Relaxed surfaces of Te2Sb3As (P-3m1)

Miller indices refer to the conventional cell with roughly a = 8.4 Å, c = 17.6 Å. A slab's termination, or an adsorbate's site, needn't be the most stable one. Unless it was free, the lattice is the bulk crystal's, which may come from another functional.

A (0001) slab (6 As, 18 Sb and 12 Te atoms), relaxed in r2SCAN+rVV10 with the first 12 atoms held:
36
Lattice="8.4176 0 0 -4.2088 7.2898 0 0 0 29.3275" pbc="T T F"
Sb 0 2.427 12.901
Sb 4.209 2.43 12.912
Sb -2.107 6.076 12.901
Sb 2.107 6.076 12.901
Te 2.101 1.213 14.648
Te 6.316 1.213 14.648
Te 0 4.86 14.62
Te 4.209 4.863 14.648
Sb 0 0 17.253
Sb -2.039 3.683 17.258
Sb 2.039 3.683 17.258
Sb 0 7.215 17.258
Te 0 2.431 7.159
Te 4.209 2.43 7.165
Te -2.104 6.074 7.159
Te 2.104 6.074 7.159
Sb 2.103 1.214 8.876
Sb 6.315 1.214 8.876
Sb 0 4.86 8.882
Sb 4.209 4.862 8.876
Te 0 0 10.888
Te 4.209 0.001 10.892
Te 2.106 3.644 10.892
Te 6.312 3.644 10.892
As 0 2.437 18.607
As -2.098 6.071 18.607
As 2.098 6.071 18.607
Sb 4.209 2.43 18.76
Sb 0 4.86 20.727
As 2.108 1.217 20.831
As 6.31 1.217 20.831
As 4.209 4.856 20.831
Sb 0 0 22.192
Sb 4.209 0.1 22.212
Sb 2.191 3.595 22.212
Sb 6.226 3.595 22.212

A (02-23) slab (24 As, 72 Sb and 48 Te atoms), relaxed in r2SCAN+rVV10 with the first 36 atoms held:
144
Lattice="8.4176 0 0 -4.2088 41.5305 0 0 0 27.1748" pbc="T T F"
Sb 4.209 9.245 13.337
Sb -2.17 29.994 13.303
Sb 2.17 29.994 13.303
Sb 0 9.288 13.399
As 4.209 13.575 13.519
Te 0 18.215 13.501
Te 4.209 18.237 13.484
As -2.101 34.337 13.513
As 2.101 34.337 13.513
Te -2.107 38.978 13.497
Te 2.107 38.978 13.497
Te 2.104 1.919 13.587
Te 6.313 1.919 13.587
Sb 0 4.274 13.558
Sb 4.209 4.267 13.566
Sb 0 13.436 13.6
Sb 2.102 20.34 13.613
Sb 6.316 20.34 13.613
Te 0 22.685 13.587
Te 4.209 22.685 13.587
Sb -2.102 25.03 13.562
Sb 2.102 25.03 13.562
Sb 0 31.933 13.575
Sb 0 41.095 13.617
Sb 4.209 41.102 13.609
Te 2.107 6.391 13.678
Te 6.31 6.391 13.678
As 2.101 11.033 13.662
As 6.317 11.033 13.662
Te 4.209 27.132 13.691
Te 0 27.154 13.673
As 4.209 31.794 13.656
Sb 0 36.081 13.776
Sb 4.209 36.124 13.838
Sb 2.17 15.375 13.872
Sb 6.248 15.375 13.872
Te 0 18.503 7.333
Te 4.209 18.534 7.326
Sb -2.111 20.971 7.288
Sb 2.111 20.971 7.288
Te 0 14.034 7.373
Sb 2.088 16.071 7.442
Sb 6.33 16.071 7.442
Te 0 23.017 7.417
Te 4.209 23.017 7.413
Te 4.209 13.987 7.455
Sb 4.209 4.928 7.633
As 0 9.408 7.646
Sb 2.026 11.146 7.643
Sb 6.391 11.146 7.643
Sb 0 4.934 7.655
As 2.11 6.65 7.699
As 6.307 6.65 7.699
Sb 4.209 9.255 7.654
Sb 0 18.432 10.202
Sb 4.209 18.414 10.189
As 2.08 11.606 10.303
As 6.337 11.606 10.303
Sb 4.209 13.359 10.329
Te 2.1 16.236 10.335
Te 6.318 16.236 10.335
Te 2.107 20.716 10.279
Te 6.31 20.716 10.279
Te -2.094 25.227 10.256
Te 2.094 25.227 10.256
Sb 2.16 7.052 10.363
Sb 6.257 7.052 10.363
As 4.209 8.855 10.364
Sb 0 9.028 10.362
Sb 0 13.38 10.386
Sb 0 23.172 10.356
Sb 4.209 23.202 10.353
Sb 2.101 1.985 10.468
Sb 6.317 1.985 10.468
Te 0 4.215 10.491
Te 4.209 4.209 10.485
Te 0 36.764 10.481
Sb -2.103 38.725 10.618
Sb 2.103 38.725 10.618
Sb 4.209 27.845 10.675
Sb 0 27.881 10.7
As -2.129 29.591 10.679
As 2.129 29.591 10.679
Sb 4.209 32.139 10.717
As 0 32.32 10.735
Te 4.209 36.733 10.686
Te 0 41.323 10.69
Te 4.209 41.341 10.673
Sb -2.038 34.009 10.803
Sb 2.038 34.009 10.803
Sb 4.209 13.196 16.234
Sb 2.038 11.274 16.34
Sb 6.38 11.274 16.34
As 0 13.023 16.325
Sb 0 17.561 16.389
Sb 4.209 17.583 16.421
As 2.121 15.816 16.478
As 6.296 15.816 16.478
Te 2.101 20.434 16.547
Te 6.316 20.434 16.547
Te -2.1 24.842 16.459
Te 2.1 24.842 16.459
Sb 4.209 31.939 16.497
Te 4.209 8.516 16.635
Sb 0 22.55 16.614
Sb 4.209 22.573 16.601
Sb 0 31.958 16.552
As -2.098 33.656 16.566
As 2.098 33.656 16.566
Te 0 8.503 16.694
Sb 0 27.369 16.741
Sb 2.1 1.562 16.843
Sb 6.317 1.562 16.843
Te 0 3.928 16.801
Te 4.209 3.931 16.806
Sb 4.209 27.334 16.753
Te -2.117 29.283 16.802
Te 2.117 29.283 16.802
Sb 0 36.083 16.829
Sb 2.11 6.369 16.869
Sb 6.307 6.369 16.869
As 4.209 36.225 16.88
Sb -2.172 38.021 16.934
Sb 2.172 38.021 16.934
Te 0 40.912 16.915
Te 4.209 40.927 16.925
Sb -2.028 33.694 19.283
Sb 2.028 33.694 19.283
As 0 35.436 19.481
Sb 4.209 35.592 19.518
Sb 0 8.837 19.643
Sb 4.209 8.85 19.619
As -2.112 38.377 19.571
As 2.112 38.377 19.571
Te 2.107 10.776 19.735
Te 6.311 10.776 19.735
Sb 0 40.128 19.701
Sb 4.209 40.134 19.738
Te 2.106 1.74 19.78
Te 6.312 1.74 19.78
Sb 0 3.871 19.798
Sb 4.209 3.857 19.806
Te 2.107 6.19 19.758
Te 6.31 6.19 19.758

A (21-33) slab (30 As, 90 Sb and 60 Te atoms), relaxed in r2SCAN+rVV10 with the first 56 atoms held:
180
Lattice="19.5571 0 0 -1.8115 22.197 0 0 0 26.7565" pbc="T T F"
Sb 5.74 0.468 11.084
Sb 10.19 7.94 11.94
Sb 9.312 19.139 11.863
Te 17.746 0.65 12.131
Sb 0 5.589 12.149
Sb 15.03 6.814 12.109
As 6.054 9.274 12.069
Te 1.577 10.5 12.06
Te 16.84 11.749 12.131
Sb 14.123 17.908 12.112
As 5.146 20.366 12.073
Te 0.672 21.603 12.056
Te 13.45 1.895 12.205
As 8.976 3.131 12.188
Te 12.546 12.998 12.202
As 8.069 14.224 12.193
Sb -0.907 16.684 12.153
Sb 3.933 15.558 12.321
Sb 4.81 4.358 12.398
Sb 10.194 0.832 13.177
Sb 9.256 11.977 13.226
As 6.05 2.093 13.323
Te 1.552 3.319 13.295
Te 0.67 14.421 13.309
Te 16.84 4.566 13.378
As 8.072 7.04 13.433
Sb 18.653 9.5 13.395
Sb 14.113 10.728 13.354
Sb 5.291 13.2 13.388
Te 15.934 15.665 13.378
Te 11.641 16.908 13.448
Sb 7.02 18.13 13.368
Sb 17.755 20.602 13.402
Sb 13.216 21.829 13.361
Te 12.571 5.814 13.462
Sb 3.055 19.353 13.53
Sb 3.929 8.301 13.58
Sb 9.312 4.775 14.358
Sb 8.378 15.772 14.435
Sb 18.65 2.319 14.648
Sb 14.123 3.543 14.607
As 5.146 6.002 14.568
Te 0.672 7.238 14.551
Te 15.934 8.483 14.626
Sb 17.746 13.422 14.645
Sb 13.218 14.646 14.604
As 4.242 17.106 14.564
Te -0.235 18.332 14.555
Te 15.028 19.581 14.626
Te 11.639 9.727 14.7
As 7.165 10.963 14.683
Te 10.734 20.83 14.697
As 6.257 22.056 14.688
Sb 3.933 1.193 14.816
Sb 2.999 12.19 14.894
Sb 8.382 8.664 15.672
Te -0.773 18.472 7.046
Te 14.681 19.738 7.025
Te 15.394 8.604 7.098
Sb 3.311 1.14 7.345
Sb 2.498 12.302 7.338
Sb 6.477 11.05 7.442
Sb 5.551 22.177 7.373
As 9.903 9.582 7.622
As 9.272 20.637 7.666
Sb 6.78 19.63 7.91
Te 0.721 0.314 8.03
As 7.575 8.694 8.004
Te 3.826 9.933 8.124
Te -0.07 11.374 8.092
Sb 16.202 17.676 8.241
Te 2.896 21.02 8.169
Te 15.233 1.356 8.313
Te 14.304 12.508 8.273
Sb 0.692 16.373 8.297
Sb 16.768 6.5 8.35
Sb 11.667 7.728 8.414
Sb 10.897 18.667 8.436
Sb 10.22 2.418 8.459
Sb 6.518 3.672 8.554
Sb 2.163 5.002 8.69
As 9.071 13.493 8.704
Sb 5.513 14.766 8.732
Sb 14.72 21.287 9.343
Te 19.177 4.07 9.428
Sb 15.502 10.233 9.37
Sb 10.685 11.467 9.365
As 7.795 1.536 9.533
Te 18.009 15.073 9.506
Sb 0.069 20.133 9.481
Sb 11.693 0.203 9.555
Te 14.483 5.233 9.568
Sb 1.085 9.094 9.602
Te 13.544 16.35 9.634
As 6.809 12.58 9.668
Te 2.831 13.92 9.66
Te 3.665 2.709 9.766
As 9.79 6.38 9.799
As 8.911 17.478 9.764
Sb 5.759 7.746 9.874
Sb 4.859 18.743 9.931
Sb 10.072 15.134 10.603
Sb 15.849 2.817 10.702
Sb 11.014 4.095 10.658
Sb 14.839 14.019 10.659
Te 1.528 17.759 10.666
Sb 0.922 1.667 10.825
Sb 7.057 5.329 10.848
Te 17.725 7.911 10.777
Te 13.201 9.047 10.78
Sb -0.005 12.862 10.819
As 6.019 16.424 10.838
Te 16.871 19.019 10.768
Te 12.405 20.118 10.777
Te 2.612 6.664 10.928
Sb 8.684 10.253 11.03
As 7.911 21.387 11.099
Sb 4.64 11.42 11.208
Sb 7.662 19.914 15.531
As 4.405 9.964 15.652
Sb 3.617 21.058 15.732
Te 10.657 13.565 15.84
Sb 7.071 3.795 15.907
As 6.282 14.915 15.914
Sb 12.308 18.558 15.903
Te 0.856 0.073 15.973
Te 15.902 1.225 15.996
Sb 13.185 7.374 15.965
Te -0.047 11.228 15.977
Te 15.053 12.313 15.968
Sb 16.905 17.42 16.039
Te 11.653 2.473 16.094
Sb 3.073 5.024 16.057
Sb 17.957 6.209 16.121
Sb 2.268 16.207 16.186
Sb 7.437 12.594 16.818
Sb 8.381 1.377 16.893
As 4.32 2.759 16.955
As 3.402 13.84 16.998
Te 9.56 17.503 16.996
Te -0.302 3.876 17.134
Te 10.368 6.321 17.105
As 5.532 18.72 17.107
As 6.297 7.626 17.21
Sb 2.424 8.943 17.172
Sb 12.125 11.117 17.159
Te 18.269 15.01 17.183
Sb 13.161 0.118 17.294
Te 14.758 5.149 17.251
Te 13.618 16.189 17.316
Sb 17.245 9.99 17.397
Sb 1.638 19.858 17.43
Sb 16.258 21.151 17.402
Sb 6.742 16.503 18.048
Sb 11.085 15.239 18.074
As 3.261 17.833 18.086
Sb 7.662 5.519 18.17
Sb 2.478 1.384 18.34
Sb 3.88 6.715 18.252
Sb 1.401 12.67 18.334
Sb 15.995 13.732 18.403
Sb 16.59 2.573 18.513
Sb 12.513 3.865 18.452
Te 18.563 7.754 18.467
Te 17.464 18.856 18.456
Te 9.338 10.314 18.576
Te 8.561 21.398 18.641
Te 13.263 8.843 18.688
Te 12.526 19.929 18.713
As 6.598 0.411 18.771
Sb 5.496 11.727 18.842
As 3.018 10.687 19.089
As 2.448 21.752 19.149
Sb 5.89 20.252 19.323
Sb 10.67 7.957 19.404
Sb 6.711 9.175 19.384
Sb 9.957 19.073 19.431
Te 18.126 0.512 19.713
Te 13.987 1.766 19.702
Te 17.342 11.621 19.671

A (01-13) slab (18 As, 54 Sb and 36 Te atoms), relaxed in r2SCAN+rVV10 with the first 50 atoms held:
108
Lattice="8.4176 0 0 -4.2088 28.1052 0 0 0 29.0133" pbc="T T F"
Sb -2.17 15.629 11.719
Sb 2.17 15.629 11.719
As 4.209 13.813 11.981
Sb 0 13.709 12.103
Sb 0 23.061 12.118
Sb 4.209 23.056 12.129
Te 0 4.246 12.214
Te 4.209 4.231 12.238
Te -2.101 21.019 12.716
Te 2.101 21.019 12.716
Sb 2.102 2.205 12.812
Sb 6.316 2.205 12.812
As 2.101 11.461 12.957
As 6.317 11.461 12.957
Sb 4.209 9.667 13.242
Sb 0 9.728 13.285
Te 0 0 13.611
Te 4.209 0 13.611
Sb 4.209 18.377 13.937
Sb 0 18.438 13.981
As -2.108 16.644 14.266
As 2.108 16.644 14.266
Sb -2.107 25.9 14.411
Sb 2.107 25.9 14.411
Te 2.107 7.086 14.507
Te 6.31 7.086 14.507
Te 0 23.874 14.984
Te 4.209 23.859 15.008
Sb 0 5.049 15.094
Sb 4.209 5.045 15.104
Sb 4.209 14.396 15.12
As 0 14.292 15.242
Sb 2.039 12.477 15.504
Sb 6.378 12.477 15.504
Te 2.104 2.836 15.901
Te 6.313 2.836 15.901
Sb -2.039 21.301 16.298
Sb 2.039 21.301 16.298
As 0 19.485 16.56
Sb 0 0.628 16.697
Sb 4.209 0.624 16.708
Sb 4.209 19.381 16.682
Te 0 9.904 16.817
Te 4.209 9.919 16.793
Te -2.107 26.691 17.295
Te 2.107 26.691 17.295
Sb 2.107 7.877 17.391
Sb 6.31 7.877 17.391
As -2.108 17.134 17.535
As 2.108 17.134 17.535
Sb 2.049 10.32 7.297
Sb 6.368 10.32 7.297
Sb 4.209 8.427 7.655
As 0 8.639 7.676
Te 0 26.48 7.741
Te 4.209 26.483 7.738
Sb -2.101 24.37 8.385
Sb 2.101 24.37 8.385
As 2.116 5.785 8.62
As 6.302 5.785 8.62
Sb 0 4.137 9.023
Sb 4.209 4.112 8.983
Te 0 22.27 9.111
Te 4.209 22.261 9.13
Sb 0 12.953 9.341
Sb 4.209 12.994 9.406
As 2.104 11.281 9.821
As 6.314 11.281 9.821
Te 2.104 1.403 9.9
Te 6.313 1.403 9.9
Sb -2.104 19.983 10.03
Sb 2.104 19.983 10.03
As 4.209 8.711 10.431
Sb 0 8.826 10.429
Sb 0 27.48 10.411
Sb 4.209 27.481 10.402
Te 4.209 18.048 10.566
Te 0 18.058 10.716
Sb 2.183 6.989 10.975
Sb 6.234 6.989 10.975
Te -2.107 25.202 11.226
Te 2.107 25.202 11.226
Sb 0 15.348 17.783
Sb 4.209 15.396 17.841
Sb 0 24.133 18.232
Sb 4.209 24.091 18.172
Te 0 5.673 18.268
Te 4.209 5.671 18.269
As -2.09 22.436 18.679
As 2.09 22.436 18.679
Sb 2.104 3.382 19.114
Sb 6.313 3.382 19.114
Te 2.097 12.953 19.073
Te 6.321 12.953 19.073
Sb 0 19.836 19.349
As 4.209 19.705 19.447
Sb 0 11.014 19.507
Sb 4.209 11.017 19.486
Te 0 1.368 19.606
Te 4.209 1.363 19.607
Sb -2.179 18.045 20.019
Sb 2.179 18.045 20.019
Te 2.107 8.646 20.383
Te 6.31 8.646 20.383
Sb 0 6.528 21.054
Sb 4.209 6.529 21.058
Te 2.105 4.423 21.762
Te 6.312 4.423 21.762

A (01-11) slab (12 As, 36 Sb and 24 Te atoms), relaxed in r2SCAN+rVV10 with the first 26 atoms held:
72
Lattice="8.4176 0 0 -4.2088 19.0989 0 0 0 27.7558" pbc="T T F"
Sb -2.039 10.041 11.414
Sb 2.039 10.041 11.414
Sb 4.209 11.91 11.997
As 0 11.76 12.055
As -2.108 14.292 12.326
As 2.108 14.292 12.326
Sb 0 16.003 12.936
Sb 4.209 15.971 12.868
Te -2.101 18.875 13.063
Te 2.101 18.875 13.063
Sb 0 1.845 13.525
Sb 4.209 1.854 13.518
Te 2.104 4.174 13.878
Te 6.313 4.174 13.878
Sb 0 6.494 14.238
Sb 4.209 6.502 14.231
Te 2.101 8.572 14.693
Te 6.316 8.572 14.693
Sb 0 11.443 14.82
Sb 4.209 11.476 14.887
As -2.108 13.154 15.43
As 2.108 13.154 15.43
As 0 15.686 15.701
Sb 4.209 15.536 15.758
Sb -2.039 17.405 16.342
Sb 2.039 17.405 16.342
Te 2.099 0.967 7.151
Sb 0.041 3.124 7.48
Sb 4.13 3.079 7.472
Te 2.106 5.049 7.694
Te 6.313 5.419 7.845
Sb 0.008 8.403 8.384
Sb 4.205 8.425 8.424
As -2.084 10.102 8.743
As 2.086 10.152 8.771
Sb -0.001 12.647 9.342
As 4.208 12.808 9.34
Sb -2.174 14.5 9.622
Sb 2.171 14.505 9.624
Te 4.218 17.26 9.614
Te -0.028 17.228 9.704
Sb 2.096 0.179 9.984
Sb 2.094 19.074 10.129
Te -0.031 2.646 10.48
Te 4.232 2.644 10.473
Sb 6.311 5.133 10.647
Sb 2.103 4.747 10.871
Te 0.048 7.153 11.049
Te 4.164 7.169 11.063
Te -0.045 1.178 16.693
Te 4.257 1.194 16.707
Sb 6.312 3.601 16.885
Sb 2.102 3.214 17.109
Te 0.023 5.704 17.283
Te 4.178 5.701 17.276
Sb 2.094 8.372 17.627
Sb 6.304 8.168 17.772
Te -0.028 10.218 18.052
Te 4.218 10.186 18.142
Sb -2.174 12.946 18.133
Sb 2.171 12.942 18.132
As 4.208 14.639 18.416
Sb -0.001 14.799 18.414
As -2.084 17.344 19.013
As 2.086 17.294 18.985
Sb 4.205 19.022 19.331
Sb 0.008 19.044 19.372
Te 2.105 2.928 19.91
Te 6.315 3.299 20.062
Sb 4.249 5.223 20.276
Sb -0.079 5.269 20.284
Te 6.308 7.381 20.604

A (01-11) slab (18 As, 54 Sb and 36 Te atoms), relaxed in r2SCAN+rVV10 with the first 26 atoms held:
108
Lattice="8.4176 0 0 -4.2088 19.0989 0 0 0 34.4938" pbc="T T F"
Sb 0 11.443 14.82
Sb 4.209 11.476 14.887
As -2.108 13.154 15.43
As 2.108 13.154 15.43
As 0 15.686 15.701
Sb 4.209 15.536 15.758
Sb -2.039 17.405 16.342
Sb 2.039 17.405 16.342
Te 0 1.169 16.437
Te 4.209 1.194 16.423
Sb 2.102 3.247 16.891
Sb 6.316 3.247 16.891
Te 0 5.565 17.247
Te 4.209 5.565 17.247
Sb 2.102 7.883 17.602
Sb 6.316 7.883 17.602
Te 4.209 9.936 18.071
Te 0 9.961 18.057
Sb -2.17 12.824 18.152
Sb 2.17 12.824 18.152
Sb 0 14.693 18.735
As 4.209 14.543 18.793
As -2.101 17.074 19.064
As 2.101 17.074 19.064
Sb 0 18.753 19.606
Sb 4.209 18.786 19.674
Te 2.043 0.915 7.002
Sb 3.944 2.978 7.336
Sb -0.155 3.329 7.35
Te 2.04 5.078 7.575
Te 6.305 5.441 7.81
Sb -0.012 8.34 8.39
Sb 4.179 8.369 8.426
As -2.109 10.017 8.857
As 2.074 10.042 8.894
Sb -0.009 12.67 9.322
As 4.193 12.869 9.421
Te 4.184 17.241 9.403
Te -0.036 17.219 9.484
Sb 2.071 0.12 9.792
Sb -2.164 14.538 9.834
Sb 2.137 14.532 9.857
Sb 2.071 19.046 9.987
Te -0.052 2.649 10.32
Te 4.178 2.624 10.311
Sb 6.286 4.989 10.647
Sb 2.063 4.767 10.763
Te 4.157 7.088 11.049
Te 0.017 7.081 11.058
Sb -2.052 9.867 11.53
Sb 2.027 9.884 11.559
As -0.022 11.656 11.867
Sb 4.206 11.792 11.91
As -2.111 14.345 12.521
As 2.095 14.338 12.552
Sb 4.204 16.044 12.908
Te 2.099 18.847 12.906
Sb -0.011 16.064 12.97
Te -2.118 18.853 13.024
Sb 0.014 1.824 13.364
Sb 4.159 1.784 13.376
Te 2.098 4.117 13.785
Te 6.304 4.117 13.862
Sb -0.032 6.414 14.23
Sb 4.227 6.422 14.239
Te 2.093 8.47 14.673
Te 6.312 8.477 14.65
Te 2.092 2.66 19.821
Te 6.311 2.653 19.843
Sb -0.033 4.716 20.264
Sb 4.226 4.708 20.254
Te 6.303 7.013 20.631
Te 2.097 7.013 20.709
Sb 0.013 9.306 21.13
Sb 4.158 9.345 21.118
Te 2.09 11.376 21.469
Sb 4.198 14.165 21.524
Te -2.111 11.381 21.588
Sb -0.005 14.184 21.586
As -2.115 15.891 21.942
As 2.097 15.884 21.972
Sb -0.004 18.436 22.583
As 4.186 18.573 22.627
Sb 2.026 1.245 22.935
Sb 6.364 1.262 22.964
Te 0.014 4.049 23.436
Te 4.154 4.042 23.445
Sb 2.061 6.363 23.73
Sb 6.285 6.141 23.847
Te -0.054 8.481 24.174
Te 4.176 8.505 24.182
Sb -2.141 11.183 24.506
Sb -2.075 15.696 24.637
Sb 2.068 11.009 24.702
Sb 2.042 15.691 24.66
Te 4.171 13.01 25.009
Te -0.027 12.988 25.092
As -0.019 17.36 25.073
Sb 4.197 17.558 25.172
As 2.072 1.088 25.6
As 6.306 1.113 25.636
Sb -0.014 2.789 26.104
Sb 4.177 2.761 26.067
Te 6.303 5.689 26.684
Te 2.039 6.052 26.918
Sb -0.156 7.801 27.145
Sb 3.943 8.152 27.158
Te 2.042 10.214 27.492

A (02-21) slab (18 As, 54 Sb and 36 Te atoms), relaxed in r2SCAN+rVV10 with the first 44 atoms held:
108
Lattice="8.4176 0 0 -4.2088 36.0506 0 0 0 24.6718" pbc="T T F"
Te 2.107 4.905 10.389
Te 6.31 4.905 10.389
Te 0 22.903 10.393
Te 4.209 22.929 10.384
Te 2.107 15.331 10.714
Te 6.31 15.331 10.714
Te 0 33.358 10.719
Te 4.209 33.384 10.71
Sb 4.209 7.702 11.05
Sb -2.039 25.724 11.012
Sb 2.039 25.724 11.012
Sb 0 7.722 11.123
Sb 4.209 17.288 11.549
Sb 0 17.278 11.554
Sb -2.102 35.314 11.553
Sb 2.102 35.314 11.553
Sb 4.209 27.451 11.935
As 2.101 9.269 11.969
As 6.317 9.269 11.969
As 0 27.293 11.963
Te 0 1.474 12.336
Te 4.209 1.474 12.336
Te -2.104 19.499 12.336
Te 2.104 19.499 12.336
Sb 0 11.547 12.737
As 4.209 11.706 12.709
As -2.108 29.73 12.703
As 2.108 29.73 12.703
Sb 2.107 3.685 13.118
Sb 6.31 3.685 13.118
Sb 0 21.711 13.123
Sb 4.209 21.721 13.118
Sb 4.209 31.277 13.549
Sb 0 31.297 13.622
Sb 2.17 13.275 13.66
Sb 6.248 13.275 13.66
Te 0 5.614 13.962
Te 4.209 5.641 13.953
Te -2.101 23.668 13.958
Te 2.101 23.668 13.958
Te 0 16.069 14.288
Te 4.209 16.096 14.279
Te -2.101 34.094 14.283
Te 2.101 34.094 14.283
Te 4.209 14.415 7.046
Te 0 14.462 7
Te -2.111 32.45 7.046
Te 2.111 32.45 7.046
Sb 2.206 6.453 7.938
Sb 6.211 6.453 7.938
Sb 2.11 16.144 7.916
Sb 6.308 16.144 7.916
Sb 0 24.492 7.94
Sb 0 34.158 7.909
Sb 4.209 34.201 7.91
Sb 4.209 24.519 7.965
Sb 0 8.335 8.338
As 4.209 8.205 8.442
As -2.083 26.21 8.413
As 2.083 26.21 8.413
Te 2.109 0.648 8.949
Te 6.308 0.648 8.949
Te 4.209 18.671 8.943
Te 0 18.662 8.954
Sb 0 28.698 9.438
Sb 0 2.752 9.522
Sb -2.105 20.811 9.533
Sb 2.105 20.811 9.533
As 4.209 28.839 9.452
Sb 4.209 2.838 9.56
As 2.119 10.603 9.617
As 6.299 10.603 9.617
Sb 0 12.255 9.878
Sb 4.209 12.269 9.957
Sb -2.18 30.474 9.97
Sb 2.18 30.474 9.97
Sb 2.028 8.525 14.702
Sb 6.389 8.525 14.702
Sb 0 26.729 14.714
Sb 4.209 26.744 14.794
Sb 4.209 0.11 15.111
Sb 0 0.196 15.149
Sb -2.104 18.188 15.139
Sb 2.104 18.188 15.139
As -2.09 28.396 15.055
As 2.09 28.396 15.055
As 0 10.16 15.22
Sb 4.209 10.301 15.234
Te 2.109 2.3 15.722
Te 6.308 2.3 15.722
Te 0 20.327 15.728
Te 4.209 20.337 15.718
As 0 30.794 16.23
As 2.126 12.789 16.259
As 6.292 12.789 16.259
Sb 4.209 30.664 16.334
Sb 0 14.48 16.706
Sb 4.209 14.506 16.732
Sb -2.003 32.546 16.734
Sb 2.003 32.546 16.734
Sb 0 4.798 16.762
Sb 4.209 4.841 16.763
Sb -2.099 22.855 16.756
Sb 2.099 22.855 16.756
Te 2.098 6.548 17.626
Te 6.32 6.548 17.626
Te 0 24.584 17.626
Te 4.209 24.537 17.672
